Relaxed structures from a DFT study of N on C's site next to interstitial H in SiC (F-43m)

They can include metastable forms and reference structures, such as a clean host or a free molecule. Learned potentials proposed many of the starting structures, and made any amorphous part.

A periodic cell (C127HNSi128, charge +2), relaxed in HSE06:
257
Lattice="-8.6979 8.6979 8.6979 8.6979 -8.6979 8.6979 8.6979 8.6979 -8.6979" pbc="T T T"
Si 8.696 6.523 -6.521
C 7.61 5.436 -5.437
C 11.956 5.427 -5.427
C 9.782 7.609 -5.431
Si 8.699 4.35 -4.351
Si 6.526 6.53 -4.353
Si 13.048 4.342 -4.342
Si 10.871 6.521 -4.342
C 7.605 3.259 -3.261
C 11.958 3.259 -3.259
C 5.436 5.441 -3.265
C 9.782 5.434 -3.26
C 7.61 7.612 -3.261
C 5.438 9.786 -3.265
Si 8.702 2.177 -2.175
Si 13.045 2.174 -2.173
Si 4.379 2.301 -2.249
Si 10.872 4.348 -2.174
Si 6.534 4.366 -2.182
Si 4.35 6.532 -2.176
Si 8.699 6.526 -2.176
Si 2.174 8.699 -2.174
Si 6.524 8.699 -2.175
Si 4.349 10.867 -2.176
C 7.608 1.089 -1.086
C 11.959 1.089 -1.086
C 1.111 3.245 -1.095
C 5.434 3.273 -1.087
C 9.783 3.262 -1.086
C 3.261 5.441 -1.088
C 7.611 5.439 -1.085
C 1.085 7.612 -1.086
C 5.437 7.613 -1.086
C 3.261 9.786 -1.088
C 1.087 11.96 -1.088
Si 8.702 -0.001 0.002
Si 13.045 0.002 -0.001
Si 2.181 2.201 0.026
Si 6.526 2.174 -0.001
Si 10.872 2.176 0.001
Si 0.004 4.347 0.002
Si 8.697 4.348 -0.001
Si 4.35 4.369 0.003
Si 2.173 6.53 0.002
Si 6.525 6.528 0.001
Si 10.871 6.522 -0.005
Si -0.002 8.7 0.001
Si 4.348 8.699 0
Si 2.174 10.87 -0.001
Si 6.523 10.871 0
Si 4.352 13.041 0.001
Si 2.166 15.206 0.007
Si 4.379 -0.074 0.125
C 3.244 -1.113 1.116
C 7.605 -1.086 1.084
C 11.958 -1.084 1.084
C 1.111 1.08 1.07
C 5.434 1.088 1.098
C 9.783 1.089 1.087
C 14.136 1.089 1.086
C -1.082 3.259 1.084
C 3.277 3.259 1.084
C 7.604 3.26 1.086
C 11.96 3.266 1.091
C 1.09 5.434 1.086
C 5.438 5.44 1.089
C 9.785 5.436 1.088
C -1.092 7.609 1.092
C 3.261 7.612 1.088
C 7.615 7.613 1.092
C 1.086 9.786 1.088
C 5.435 9.787 1.086
C -1.089 11.958 1.087
C 3.26 11.963 1.084
C 1.084 14.131 1.088
C -1.08 16.309 1.082
Si 4.353 -2.197 2.201
Si 8.699 -2.176 2.175
Si 13.048 -2.167 2.167
Si 2.169 -0.002 2.197
Si 6.534 -0.007 2.191
Si 10.872 0.001 2.173
Si 15.223 0.002 2.171
Si 0.004 2.177 2.172
Si 4.35 2.178 2.194
Si 8.697 2.174 2.174
Si 13.046 2.174 2.174
Si -2.173 4.348 2.173
Si 10.867 4.347 2.172
Si 2.173 4.354 2.179
Si 6.521 4.35 2.176
Si 0 6.524 2.175
Si 4.347 6.528 2.176
Si 8.696 6.518 2.172
Si 2.174 8.7 2.175
Si 6.519 8.698 2.172
Si 0.001 10.873 2.172
Si 4.349 10.872 2.175
Si 2.173 13.042 2.178
C 7.61 -3.262 3.262
C 11.956 -3.252 3.253
C 5.436 -1.09 3.266
C 9.782 -1.085 3.259
C 14.136 -1.084 3.257
C -1.081 1.088 3.255
C 3.261 1.087 3.267
C 7.611 1.089 3.264
C 11.959 1.088 3.26
C -3.261 3.264 3.261
C 1.09 3.261 3.259
C 5.438 3.264 3.265
C 9.785 3.263 3.262
C -1.09 5.438 3.263
C 3.263 5.435 3.26
C 7.611 5.437 3.263
C -3.278 7.608 3.278
C 1.086 7.61 3.262
C 5.435 7.612 3.262
C -1.09 9.783 3.263
C 3.26 9.787 3.261
C 1.085 11.958 3.262
Si 8.696 -4.347 4.348
Si 13.051 -4.322 4.326
Si 10.871 -2.168 4.346
Si 13.048 0.002 4.346
Si -2.173 2.174 4.346
Si 10.871 2.17 4.347
Si 8.696 4.347 4.343
Si 13.045 4.339 4.348
Si 0 4.35 4.35
Si -2.169 6.524 4.349
Si 2.175 6.524 4.35
Si 6.516 6.522 4.347
Si 10.853 6.5 4.326
Si 0.004 8.699 4.348
Si 4.347 8.699 4.349
Si 8.679 8.693 4.338
Si -2.166 10.88 4.334
Si 2.175 10.872 4.35
Si 6.521 10.871 4.35
Si 6.526 -2.178 4.355
Si -0.002 0.001 4.353
Si 4.35 -0.001 4.357
Si 8.699 -0.001 4.352
Si 2.173 2.176 4.356
Si 6.525 2.176 4.354
Si 4.347 4.35 4.353
C 11.942 -5.407 5.411
C 5.439 -3.266 5.439
C 9.782 -3.257 5.434
C 3.261 -1.089 5.438
C 7.61 -1.087 5.437
C 11.959 -1.085 5.434
C 1.085 1.089 5.437
C 5.437 1.089 5.438
C 9.784 1.088 5.436
C -1.092 3.267 5.434
C 3.261 3.263 5.438
C 7.615 3.266 5.438
C 11.959 3.261 5.435
C 1.086 5.437 5.436
C 5.435 5.436 5.437
C 9.797 5.448 5.439
C -3.278 5.452 5.433
C -1.093 7.613 5.438
C 3.261 7.611 5.436
C 7.608 7.609 5.434
C -3.285 9.785 5.443
C 1.085 9.785 5.437
C 5.436 9.786 5.437
Si 6.525 -4.352 6.526
Si 10.867 -4.326 6.521
Si 4.35 -2.177 6.525
Si 8.696 -2.17 6.525
Si 2.174 0.001 6.524
Si 6.524 0 6.525
Si -0.002 2.176 6.525
Si 4.348 2.175 6.524
Si 8.697 2.172 6.524
Si -2.176 4.347 6.527
Si 2.174 4.35 6.525
Si 6.519 4.347 6.523
Si 10.87 4.336 6.521
Si -4.342 6.499 6.539
Si 0.004 6.523 6.525
Si 4.347 6.524 6.524
Si 8.679 6.513 6.518
Si -2.155 8.702 6.527
Si 2.175 8.699 6.524
Si 6.516 8.697 6.523
H -4.502 9.292 7.116
C 5.438 -5.437 7.612
C 3.261 -3.263 7.611
C 7.617 -3.268 7.611
C 1.087 -1.087 7.611
C 5.438 -1.09 7.611
C -1.088 1.089 7.611
C 3.261 1.087 7.611
C 7.61 1.088 7.612
C -3.264 3.264 7.608
C 1.086 3.263 7.611
C 5.435 3.261 7.612
C -5.444 5.447 7.599
C -1.09 5.437 7.608
C 3.26 5.436 7.612
C 7.609 5.434 7.61
C -3.285 7.618 7.61
C 1.085 7.612 7.61
C 5.436 7.612 7.611
C 9.79 7.596 7.596
C -5.425 9.729 7.555
Si 6.521 -6.523 8.698
Si 4.349 -4.349 8.697
Si 6.525 -2.177 8.697
Si -0.001 0.001 8.695
Si 4.349 -0.001 8.693
Si 2.174 2.174 8.695
Si 6.523 2.175 8.696
Si 0.001 4.347 8.698
Si 4.349 4.349 8.697
Si 8.694 4.345 8.698
Si -2.166 6.509 8.705
Si 2.175 6.525 8.697
Si 6.521 6.525 8.696
Si 8.695 8.699 8.693
C 5.437 -3.262 9.787
C 3.261 -1.088 9.784
C 1.087 1.087 9.786
C 5.433 1.085 9.787
C -1.089 3.262 9.784
C 3.26 3.259 9.788
C -3.265 5.435 9.786
C 1.085 5.437 9.783
C 5.436 5.438 9.784
Si 4.347 -2.175 10.862
Si 2.172 -0.002 10.859
Si 6.522 0.004 10.87
Si -0.003 2.174 10.868
Si 4.352 2.176 10.867
Si -2.173 4.344 10.876
Si 2.173 4.353 10.867
Si 6.525 4.353 10.867
C 3.266 -3.25 11.971
C 1.099 -1.084 11.971
C -1.089 1.087 11.957
C 3.254 1.076 11.97
C -3.261 3.261 11.961
C 1.084 3.262 11.956
C 5.433 3.263 11.958
Si 4.356 0.016 13.022
Si 2.166 2.182 13.031
N 3.255 -1.087 14.134
C 1.093 1.073 14.119
C -1.08 3.256 14.135
Si 2.111 -0.029 15.192
Si -0.003 2.17 15.222
C -1.084 1.085 16.306

A periodic cell (C127HNSi128), relaxed in HSE06:
257
Lattice="-8.6979 8.6979 8.6979 8.6979 -8.6979 8.6979 8.6979 8.6979 -8.6979" pbc="T T T"
C 7.615 7.611 -7.61
Si 8.697 6.524 -6.51
Si 6.524 8.698 -6.523
C 7.605 5.436 -5.432
C 5.435 7.614 -5.434
Si 4.35 4.349 -4.349
Si 8.696 4.348 -4.349
Si 6.521 6.524 -4.347
Si 4.347 8.702 -4.347
Si 6.52 10.873 -4.348
C 3.262 3.262 -3.262
C 7.61 3.26 -3.261
C 11.96 3.261 -3.261
C 5.435 5.436 -3.26
C 9.784 5.436 -3.262
C 3.262 7.61 -3.261
C 7.609 7.613 -3.261
C 5.431 9.792 -3.258
C 3.244 12 -3.222
Si 4.351 2.178 -2.174
Si 8.698 2.173 -2.174
Si 13.047 2.175 -2.174
Si 2.173 4.349 -2.175
Si 6.524 4.35 -2.174
Si 10.871 4.349 -2.175
Si 4.348 6.523 -2.174
Si 8.697 6.525 -2.175
Si 2.174 8.697 -2.175
Si 6.52 8.7 -2.175
Si 4.336 10.88 -2.174
C 3.266 1.093 -1.089
C 11.96 1.088 -1.087
C 1.086 3.262 -1.087
C 5.437 3.263 -1.087
C 9.784 3.261 -1.087
C 3.26 5.436 -1.087
C 7.611 5.436 -1.087
C 1.086 7.611 -1.087
C 5.437 7.61 -1.087
C 3.266 9.78 -1.086
C 1.088 11.911 -1.076
H 1.219 14.134 -1.087
Si 2.102 15.164 -0.057
Si -0.001 0.013 0.001
Si 8.701 0 0
Si 13.048 0.002 0.001
Si 2.174 2.175 0
Si 6.52 2.172 0
Si 10.873 2.174 0
Si -0.001 4.349 0.001
Si 4.348 4.349 -0.001
Si 8.697 4.348 0
Si 2.173 6.523 0
Si 6.524 6.523 0
Si -0.001 8.698 0.001
Si 4.351 8.695 -0.001
Si 2.173 10.855 -0.001
Si 0.021 13.058 -0.012
C 7.612 -1.087 1.087
C 11.96 -1.084 1.091
C 1.087 1.091 1.09
C 5.431 1.08 1.083
C 9.786 1.087 1.087
C 14.133 1.089 1.09
C -1.089 3.262 1.09
C 3.262 3.262 1.087
C 7.609 3.259 1.087
C 11.96 3.262 1.087
C 1.086 5.436 1.088
C 5.435 5.436 1.085
C 9.784 5.436 1.087
C -1.088 7.61 1.089
C 3.262 7.61 1.087
C 7.61 7.612 1.086
C 1.088 9.78 1.094
C 5.436 9.787 1.085
C -1.086 11.962 1.085
C 3.259 11.979 1.068
C 1.088 14.123 1.136
Si 8.701 -2.174 2.174
Si 13.048 -2.173 2.176
Si 2.172 -0.018 2.157
Si 6.52 -0.001 2.173
Si 10.873 0.005 2.18
Si 0 2.175 2.177
Si 4.347 2.17 2.172
Si 8.698 2.172 2.174
Si 13.045 2.177 2.178
Si -2.177 4.349 2.177
Si 2.175 4.349 2.174
Si 6.521 4.348 2.173
Si 10.872 4.348 2.173
Si 0 6.523 2.175
Si 4.349 6.523 2.174
Si 8.696 6.524 2.174
Si -2.175 8.699 2.175
Si 2.174 8.696 2.176
Si 6.523 8.698 2.175
Si -0.003 10.875 2.172
Si 4.351 10.878 2.169
Si -2.172 13.045 2.172
Si 2.173 13.048 2.192
C 3.266 -3.263 3.267
C 11.96 -3.261 3.262
C 1.087 -1.085 3.265
C 5.431 -1.091 3.255
C 9.786 -1.088 3.261
C -1.089 1.089 3.264
C 3.26 1.076 3.25
C 7.609 1.085 3.26
C 11.958 1.098 3.273
C -3.267 3.266 3.269
C 1.088 3.262 3.262
C 5.435 3.258 3.259
C 9.785 3.259 3.258
C -1.089 5.435 3.265
C 3.262 5.436 3.261
C 7.605 5.436 3.257
C -3.262 7.609 3.264
C 1.088 7.609 3.264
C 5.436 7.611 3.26
C -1.087 9.784 3.263
C 3.262 9.791 3.256
C -3.262 11.959 3.263
C 1.088 11.953 3.266
Si 8.698 -4.349 4.348
Si 2.174 -2.174 4.35
Si 6.52 -2.174 4.346
Si 10.873 -2.174 4.349
Si 0 0.002 4.35
Si 4.347 -0.002 4.345
Si 8.698 -0.001 4.346
Si 2.175 2.169 4.343
Si 6.524 2.174 4.349
Si 0.003 4.349 4.349
Si 4.35 4.348 4.347
Si 8.697 4.348 4.336
Si -2.172 6.525 4.348
Si 2.177 6.523 4.349
Si 10.871 6.523 4.331
Si 0.001 8.698 4.349
Si 4.351 8.701 4.346
Si -2.175 10.872 4.348
Si 4.351 -4.348 4.352
Si 10.87 2.192 4.367
Si 13.034 4.35 4.357
Si 6.526 6.525 4.351
Si -4.347 8.693 4.354
Si 8.695 8.695 4.351
Si 2.174 10.871 4.351
C 7.61 -5.435 5.434
C 5.437 -3.262 5.437
C 9.784 -3.261 5.435
C 3.262 -1.088 5.436
C 7.609 -1.088 5.434
C 1.088 1.088 5.436
C 5.435 1.085 5.433
C 9.785 1.084 5.433
C -1.086 3.262 5.436
C 3.262 3.258 5.432
C 7.615 3.261 5.436
C -3.264 5.433 5.443
C 1.089 5.436 5.436
C 5.435 5.435 5.433
C 9.786 5.447 5.387
C -1.087 7.609 5.437
C 3.263 7.612 5.434
C 7.612 7.608 5.439
C -3.262 9.783 5.438
C 1.088 9.783 5.438
C 5.436 9.787 5.435
C -5.439 7.592 5.455
Si 8.696 -6.523 6.523
Si 6.524 -4.349 6.524
Si 4.348 -2.175 6.524
Si 8.697 -2.174 6.522
Si 2.175 0 6.523
Si 6.521 -0.002 6.523
Si 0.003 2.175 6.523
Si 4.35 2.173 6.522
Si 8.697 2.161 6.522
Si -2.165 4.348 6.523
Si 2.178 4.348 6.522
Si 6.523 4.35 6.524
Si -4.318 6.53 6.517
Si 0.005 6.524 6.523
Si 4.352 6.524 6.523
Si 8.719 6.512 6.535
Si -6.525 8.716 6.524
Si -2.173 8.699 6.522
Si 2.177 8.698 6.524
Si 6.526 8.695 6.521
Si 10.8 4.406 6.58
C 7.605 -7.606 7.61
C 5.435 -5.434 7.611
C 3.26 -3.262 7.611
C 7.611 -3.262 7.611
C 1.086 -1.086 7.61
C 5.435 -1.089 7.61
C -1.089 1.09 7.609
C 3.262 1.087 7.61
C 7.605 1.083 7.611
C -3.264 3.269 7.608
C 1.089 3.262 7.61
C 5.435 3.259 7.61
N -5.333 5.436 7.611
C -1.084 5.436 7.611
C 3.263 5.436 7.611
C 7.596 5.436 7.611
C -3.264 7.604 7.613
C 1.089 7.61 7.611
C 5.435 7.613 7.612
C -1.089 9.782 7.612
Si 6.521 -6.522 8.699
Si 4.348 -4.348 8.697
Si 2.173 -2.174 8.698
Si 6.524 -2.175 8.697
Si 0 0.001 8.698
Si 4.35 0 8.698
Si -2.173 2.174 8.699
Si 2.177 2.175 8.697
Si 6.526 2.177 8.7
Si -4.318 4.342 8.704
Si 0.005 4.349 8.698
Si 4.352 4.348 8.698
Si -2.165 6.524 8.698
Si 2.178 6.525 8.699
Si 6.523 6.523 8.697
Si -4.362 8.69 8.697
C -5.454 7.571 9.745
C 5.437 -3.262 9.784
C 3.262 -1.087 9.784
C 1.088 1.089 9.783
C 5.436 1.086 9.786
C -1.087 3.263 9.784
C 3.263 3.26 9.787
C -3.264 5.439 9.778
C 1.089 5.437 9.785
C 5.435 5.437 9.788
Si 4.351 -2.175 10.869
Si 2.174 0.002 10.87
Si 0.001 2.174 10.873
Si 4.351 2.172 10.875
Si -2.172 4.347 10.873
Si 2.177 4.349 10.872
Si -4.362 6.523 10.864
C 3.266 -3.26 11.954
C 1.088 -1.081 11.955
C -1.087 1.088 11.958
C 3.262 1.082 11.965
C -3.262 3.264 11.957
C 1.088 3.264 11.957
C -1.089 5.437 11.956
Si -2.175 2.174 13.046
Si 2.174 2.177 13.045
C 1.088 1.092 14.128
C 1.088 -1.039 16.298

A periodic cell (C127HNSi128, charge +2), relaxed in DD-r2SCAN (15.3% exact exchange):
257
Lattice="-8.6886 8.6886 8.6886 8.6886 -8.6886 8.6886 8.6886 8.6886 -8.6886" pbc="T T T"
Si 8.687 6.516 -6.515
C 7.602 5.43 -5.432
C 11.943 5.421 -5.421
C 9.771 7.601 -5.426
Si 8.689 4.345 -4.347
Si 13.033 4.337 -4.337
Si 6.519 6.523 -4.348
Si 10.859 6.514 -4.338
C 11.945 3.255 -3.255
C 5.43 5.435 -3.262
C 9.772 5.428 -3.256
C 7.602 7.604 -3.258
C 5.432 9.775 -3.261
Si 8.693 2.174 -2.173
Si 13.031 2.171 -2.17
Si 4.375 2.297 -2.248
Si 10.86 4.343 -2.172
Si 6.526 4.361 -2.179
Si 4.345 6.525 -2.174
Si 8.689 6.519 -2.173
Si 2.171 8.689 -2.172
Si 6.516 8.69 -2.172
Si 4.344 10.855 -2.173
C 7.599 1.087 -1.085
C 11.946 1.087 -1.084
C 1.109 3.242 -1.093
C 5.427 3.268 -1.087
C 9.772 3.258 -1.085
C 3.258 5.435 -1.087
C 7.603 5.433 -1.084
C 11.946 5.429 -1.086
C 1.084 7.603 -1.084
C 5.431 7.604 -1.085
C 3.258 9.775 -1.087
C 1.086 11.947 -1.087
Si 8.693 -0.001 0.002
Si 13.031 0.002 -0.001
Si 2.177 2.2 0.028
Si 6.518 2.171 -0.001
Si 10.86 2.173 0.001
Si 15.203 2.172 0
Si 0.003 4.343 0.003
Si 8.687 4.343 -0.002
Si 4.345 4.364 0.003
Si 2.17 6.523 0.002
Si 6.517 6.521 0.001
Si 10.859 6.514 -0.005
Si -0.002 8.69 0.001
Si 4.343 8.689 0
Si 2.172 10.858 -0.001
Si 6.516 10.859 0
Si 4.347 13.027 0.002
Si 2.164 15.189 0.007
Si 4.375 -0.076 0.125
C 3.241 -1.112 1.114
C 11.945 -1.083 1.083
C 1.109 1.079 1.07
C 5.427 1.085 1.096
C 9.772 1.087 1.086
C 14.12 1.087 1.085
C -1.082 3.256 1.084
C 3.273 3.256 1.084
C 7.595 3.256 1.084
C 11.947 3.262 1.09
C 1.088 5.428 1.085
C 5.431 5.434 1.088
C 9.774 5.43 1.087
C -1.091 7.601 1.091
C 3.257 7.604 1.087
C 7.606 7.604 1.09
C 1.085 9.775 1.086
C 5.429 9.775 1.085
C 3.256 11.95 1.083
C 1.083 14.116 1.086
C -1.079 16.292 1.08
Si 4.349 -2.196 2.199
Si 8.689 -2.175 2.174
Si 13.033 -2.165 2.165
Si 2.167 -0.002 2.195
Si 6.526 -0.008 2.189
Si 10.86 0 2.171
Si 15.206 0.002 2.169
Si 0.003 2.175 2.171
Si 4.345 2.175 2.192
Si 8.687 2.17 2.171
Si 13.032 2.171 2.172
Si -2.172 4.344 2.172
Si 2.17 4.349 2.177
Si 6.514 4.345 2.173
Si 10.855 4.342 2.17
Si 0 6.517 2.173
Si 4.342 6.52 2.173
Si 8.686 6.51 2.169
Si 2.172 8.69 2.173
Si 6.512 8.688 2.17
Si 0.001 10.861 2.17
Si 4.344 10.86 2.173
Si 2.171 13.028 2.175
C 11.943 -3.25 3.249
C 7.602 -3.26 3.258
C 5.43 -1.09 3.263
C 9.772 -1.085 3.256
C 14.121 -1.084 3.254
C -1.08 1.086 3.252
C 3.258 1.085 3.263
C 7.603 1.087 3.261
C 11.946 1.086 3.257
C -3.258 3.26 3.258
C 1.088 3.257 3.256
C 5.431 3.259 3.262
C 9.774 3.259 3.258
C -1.089 5.432 3.26
C 3.259 5.429 3.257
C 7.602 5.431 3.259
C -3.275 7.6 3.274
C 1.084 7.602 3.259
C 5.429 7.603 3.258
C -1.089 9.772 3.259
C 3.257 9.776 3.258
C 7.601 9.774 3.256
C 1.084 11.945 3.259
Si 8.687 -4.343 4.344
Si 13.037 -4.318 4.321
Si 10.859 -2.166 4.342
Si -0.002 0.001 4.348
Si 8.689 -0.001 4.347
Si 13.034 0.001 4.342
Si -2.171 2.171 4.342
Si 6.517 2.173 4.349
Si 10.859 2.167 4.342
Si 0 4.345 4.345
Si 4.342 4.345 4.348
Si 8.686 4.341 4.338
Si 13.031 4.334 4.344
Si -2.167 6.516 4.345
Si 2.172 6.517 4.345
Si 6.508 6.514 4.342
Si 10.84 6.492 4.32
Si 0.004 8.69 4.344
Si 4.342 8.689 4.345
Si 8.67 8.683 4.334
Si -2.163 10.868 4.329
Si 2.173 10.86 4.345
Si 6.514 10.858 4.345
Si 6.519 -2.176 4.351
Si 4.345 -0.002 4.353
Si 2.17 2.174 4.351
C 11.93 -5.402 5.405
C 5.432 -3.263 5.433
C 9.771 -3.254 5.429
C 3.258 -1.088 5.433
C 7.602 -1.086 5.432
C 11.946 -1.084 5.429
C 1.084 1.088 5.432
C 5.431 1.087 5.432
C 9.774 1.086 5.431
C -1.091 3.263 5.429
C 3.257 3.259 5.432
C 7.606 3.262 5.432
C 11.946 3.257 5.429
C -3.275 5.446 5.428
C 1.084 5.431 5.43
C 5.429 5.43 5.431
C 9.786 5.441 5.433
C -1.092 7.604 5.432
C 3.257 7.603 5.431
C 7.599 7.6 5.429
C -3.281 9.774 5.436
C 1.084 9.774 5.431
C 5.43 9.774 5.431
C -1.091 11.944 5.431
Si 6.518 -4.348 6.519
Si 10.855 -4.322 6.514
Si 4.345 -2.175 6.518
Si 8.687 -2.168 6.518
Si 2.171 0 6.517
Si 6.516 0 6.518
Si -0.002 2.173 6.518
Si 4.343 2.172 6.517
Si 8.688 2.169 6.517
Si -2.173 4.342 6.52
Si 2.172 4.345 6.518
Si 6.512 4.342 6.516
Si 10.858 4.331 6.514
Si -4.337 6.491 6.533
Si 0.004 6.516 6.518
Si 4.342 6.516 6.517
Si 8.67 6.506 6.511
Si -2.153 8.691 6.519
Si 2.173 8.689 6.517
Si 6.509 8.688 6.516
H -4.497 9.293 7.122
C -5.424 9.721 7.548
C 5.431 -5.432 7.604
C 7.608 -3.264 7.603
C 1.085 -1.086 7.603
C 5.432 -1.089 7.603
C -1.087 1.087 7.603
C 3.258 1.085 7.603
C 7.601 1.086 7.604
C -3.261 3.26 7.6
C 1.085 3.258 7.603
C 5.429 3.257 7.603
C -5.438 5.44 7.591
C -1.089 5.431 7.6
C 3.257 5.43 7.604
C 7.601 5.428 7.602
C -3.281 7.608 7.602
C 1.084 7.603 7.602
C 5.43 7.603 7.603
C 9.78 7.588 7.588
Si 4.343 -4.345 8.688
Si 6.518 -2.174 8.688
Si -0.001 0 8.686
Si 4.344 -0.002 8.683
Si 2.172 2.171 8.686
Si 6.516 2.172 8.687
Si 0.001 4.342 8.689
Si 4.344 4.344 8.688
Si 8.685 4.34 8.688
Si -2.163 6.501 8.696
Si 2.173 6.517 8.688
Si 6.514 6.517 8.686
Si 8.685 8.69 8.684
C 5.43 -3.258 9.777
C 3.257 -1.088 9.773
C 1.086 1.085 9.775
C 5.428 1.084 9.776
C -1.088 3.258 9.774
C 3.256 3.255 9.778
C 7.601 3.257 9.774
C -3.261 5.428 9.776
C 1.084 5.431 9.773
C 5.431 5.432 9.773
C -1.091 7.603 9.772
Si 2.17 -0.003 10.847
Si 4.342 -2.173 10.851
Si 6.515 0.003 10.858
Si -0.003 2.171 10.856
Si 4.347 2.174 10.855
Si -2.17 4.338 10.865
Si 2.171 4.347 10.856
Si 6.519 4.348 10.855
C -3.258 3.256 11.949
C 1.083 3.258 11.944
C 5.428 3.259 11.945
C 3.262 -3.247 11.959
C 1.098 -1.084 11.958
C 3.251 1.074 11.957
Si 4.352 0.016 13.008
Si 2.164 2.179 13.017
N 3.251 -1.086 14.119
C 1.091 1.071 14.105
C -1.079 3.252 14.12
Si 2.108 -0.029 15.176
Si -0.004 2.167 15.206
C -1.083 1.083 16.289
